Rb5CuSe3 (P-62m)

This crystal was built from Rb5AgSe3 (P-62m; itself a randomly generated crystal) by replacing Ag by Cu.

How was it computed?
We optimised the atoms and lattice with plane-wave PBE in our DFT code, keeping the symmetry. We then ran r2SCAN+D3(BJ) (VASP) and revPBE+D3(BJ) (VASP) on the result. For comparison we relaxed it with the machine-learned potential PET-MAD-S 1.6.

Computing times, on virtual CPUs of a shared Intel Xeon (Granite Rapids) server
Method | k-points | One run
PBE (our DFT code) | 4×4×5 | 91 s on 1 CPU
revPBE+D3(BJ) (VASP) | 4×4×5 | not given
r2SCAN+D3(BJ) (VASP) | 4×4×5 | not given
PET-MAD-S 1.6 | n/a | under 1 s on 1 CPU
One run is the wall time to compute the 9-atom cell from scratch, at fixed geometry with those k-points, plus any analysis of its bands, orbitals and charges, which differs between methods.

Where are the atoms?
Hexagonal, P-62m (No. 189), with a = 9.105 Å, c = 5.189 Å
Se 3f (0, 0.2687, 0)
Rb 3g (0, 0.7416, 1/2), 2c (1/3, 2/3, 0)
Cu 1a (0, 0, 0)

What does the calculation predict?
Property | Method and value
Band gap (eV) | PBE gives 0.37, r2SCAN+D3(BJ) gives 0.62, revPBE+D3(BJ) gives 0.52
Formation energy (eV/atom) | PBE gives −0.834, PET-MAD-S 1.6 gives −1.010
Volume per atom (Å³) | PBE gives 41.40, PET-MAD-S 1.6 gives 40.07
Bulk modulus (GPa) | PET-MAD-S 1.6 gives 13
Harmonic-mean electron mass (m_e) | PBE gives 0.227, r2SCAN+D3(BJ) gives 0.285, revPBE+D3(BJ) gives 0.267
Highest TO phonon at Γ (cm⁻¹) | PBE gives 166, PET-MAD-S 1.6 gives 182

In PBE the gap is indirect; the valence edge is mainly Se p and Cu d.

What is known of its stability?
At 0 K, PBE finds almost no stiffness against one strain.